Relaxed surfaces of ZnCu4 (I4/mmm)

Miller indices refer to the conventional cell with roughly a = 2.6 Å, c = 18.2 Å. A slab's termination, or an adsorbate's site, needn't be the most stable one. Unless it was free, the lattice is the bulk crystal's, which may come from another functional.

A (001) slab (4 Cu and 1 Zn atoms), relaxed in RPBE with the first atom held:
5
Lattice="2.6483 0 0 0 2.6483 0 0 0 21.4044" pbc="T T F"
Cu 0 0 10.649
Cu 0 0 7.132
Cu 1.324 1.324 8.856
Cu 1.324 1.324 12.439
Zn 0 0 14.322

A (001) slab with H added as an adsorbate (16 Cu, 1 H and 4 Zn atoms), relaxed in RPBE with the first 12 atoms held:
21
Lattice="5.2967 0 0 0 5.2967 0 0 0 21.4044" pbc="T T F"
Zn 0 0 5.833
Zn 2.648 0 5.833
Zn 0 2.648 5.833
Zn 2.648 2.648 5.833
Cu 1.324 1.324 7.716
Cu 3.973 1.324 7.716
Cu 1.324 3.973 7.716
Cu 3.973 3.973 7.716
Cu 0 0 9.506
Cu 2.648 0 9.506
Cu 0 2.648 9.506
Cu 2.648 2.648 9.506
Cu 1.29 1.324 11.324
Cu 4.007 1.324 11.324
Cu 1.335 3.973 11.267
Cu 3.961 3.973 11.267
Cu 2.648 0.013 13.003
Cu 2.648 2.636 13.003
Cu 0 2.679 13.092
Cu 0 5.266 13.092
H 0 3.973 14.124

A (001) slab with H added as an adsorbate (16 Cu, 1 H and 4 Zn atoms), relaxed in RPBE with the first 12 atoms held:
21
Lattice="5.2967 0 0 0 5.2967 0 0 0 21.4044" pbc="T T F"
Zn 0 0 5.833
Zn 2.648 0 5.833
Zn 0 2.648 5.833
Zn 2.648 2.648 5.833
Cu 1.324 1.324 7.716
Cu 3.973 1.324 7.716
Cu 1.324 3.973 7.716
Cu 3.973 3.973 7.716
Cu 0 0 9.506
Cu 2.648 0 9.506
Cu 0 2.648 9.506
Cu 2.648 2.648 9.506
Cu 1.324 1.324 11.251
Cu 3.973 1.324 11.286
Cu 1.324 3.973 11.286
Cu 3.973 3.973 11.371
Cu 0.017 0.017 13.06
Cu 2.631 0.017 13.06
Cu 0.017 2.631 13.06
Cu 2.631 2.631 13.06
H 1.324 1.324 13.541

A (001) slab with H added as an adsorbate (16 Cu, 1 H and 4 Zn atoms), relaxed in RPBE with the first 12 atoms held:
21
Lattice="5.2967 0 0 0 5.2967 0 0 0 21.4044" pbc="T T F"
Cu 0 0 5.882
Cu 2.648 0 5.882
Cu 0 2.648 5.882
Cu 2.648 2.648 5.882
Cu 1.324 1.324 7.606
Cu 3.973 1.324 7.606
Cu 1.324 3.973 7.606
Cu 3.973 3.973 7.606
Cu 0 0 9.399
Cu 2.648 0 9.399
Cu 0 2.648 9.399
Cu 2.648 2.648 9.399
Cu 1.302 1.302 11.192
Cu 3.995 1.302 11.192
Cu 1.302 3.995 11.192
Cu 3.995 3.995 11.192
Zn 2.648 0 12.991
Zn 0 2.648 12.991
Zn 2.648 2.648 12.982
Zn 0 0 13.229
H 0 0 14.807

A (001) slab with Cl added as an adsorbate (1 Cl, 16 Cu and 4 Zn atoms), relaxed in RPBE with the first 12 atoms held:
21
Lattice="5.2967 0 0 0 5.2967 0 0 0 21.4044" pbc="T T F"
Zn 0 0 5.833
Zn 2.648 0 5.833
Zn 0 2.648 5.833
Zn 2.648 2.648 5.833
Cu 1.324 1.324 7.716
Cu 3.973 1.324 7.716
Cu 1.324 3.973 7.716
Cu 3.973 3.973 7.716
Cu 0 0 9.506
Cu 2.648 0 9.506
Cu 0 2.648 9.506
Cu 2.648 2.648 9.506
Cu 1.324 1.324 11.244
Cu 3.973 1.324 11.295
Cu 1.324 3.973 11.295
Cu 3.973 3.973 11.349
Cu 2.66 2.66 13.045
Cu 5.285 2.66 13.045
Cu 2.66 5.285 13.045
Cu 5.285 5.285 13.045
Cl 1.324 1.324 14.731

A (001) slab with Cl added as an adsorbate (1 Cl, 16 Cu and 4 Zn atoms), relaxed in RPBE with the first 12 atoms held:
21
Lattice="5.2967 0 0 0 5.2967 0 0 0 21.4044" pbc="T T F"
Zn 0 0 5.833
Zn 2.648 0 5.833
Zn 0 2.648 5.833
Zn 2.648 2.648 5.833
Cu 1.324 1.324 7.716
Cu 3.973 1.324 7.716
Cu 1.324 3.973 7.716
Cu 3.973 3.973 7.716
Cu 0 0 9.506
Cu 2.648 0 9.506
Cu 0 2.648 9.506
Cu 2.648 2.648 9.506
Cu 1.281 1.324 11.315
Cu 4.016 1.324 11.315
Cu 1.311 3.973 11.286
Cu 3.986 3.973 11.286
Cu 2.648 0.018 12.967
Cu 2.648 2.63 12.967
Cu 0 0.03 13.13
Cu 0 2.618 13.13
Cl 0 3.973 14.987

A (001) slab with Cl added as an adsorbate (1 Cl, 16 Cu and 4 Zn atoms), relaxed in RPBE with the first 12 atoms held:
21
Lattice="5.2967 0 0 0 5.2967 0 0 0 21.4044" pbc="T T F"
Cu 0 0 5.882
Cu 2.648 0 5.882
Cu 0 2.648 5.882
Cu 2.648 2.648 5.882
Cu 1.324 1.324 7.606
Cu 3.973 1.324 7.606
Cu 1.324 3.973 7.606
Cu 3.973 3.973 7.606
Cu 0 0 9.399
Cu 2.648 0 9.399
Cu 0 2.648 9.399
Cu 2.648 2.648 9.399
Cu 1.324 1.356 11.192
Cu 3.973 1.356 11.199
Cu 1.324 3.941 11.192
Cu 3.973 3.941 11.199
Zn 2.653 0 12.943
Zn 5.292 0 12.943
Zn 2.671 2.648 13.113
Zn 5.274 2.648 13.113
Cl 1.324 2.648 15.153

A (001) slab with Cl added as an adsorbate (1 Cl, 16 Cu and 4 Zn atoms), relaxed in RPBE with the first 12 atoms held:
21
Lattice="5.2967 0 0 0 5.2967 0 0 0 21.4044" pbc="T T F"
Cu 0 0 5.882
Cu 2.648 0 5.882
Cu 0 2.648 5.882
Cu 2.648 2.648 5.882
Cu 1.324 1.324 7.606
Cu 3.973 1.324 7.606
Cu 1.324 3.973 7.606
Cu 3.973 3.973 7.606
Cu 0 0 9.399
Cu 2.648 0 9.399
Cu 0 2.648 9.399
Cu 2.648 2.648 9.399
Cu 1.339 1.339 11.18
Cu 3.961 1.337 11.219
Cu 1.337 3.961 11.219
Cu 3.953 3.953 11.16
Zn 2.612 0.049 13.038
Zn 0.049 2.612 13.038
Zn 5.241 5.241 12.963
Zn 2.736 2.736 13.117
Cl 1.811 1.811 15.126
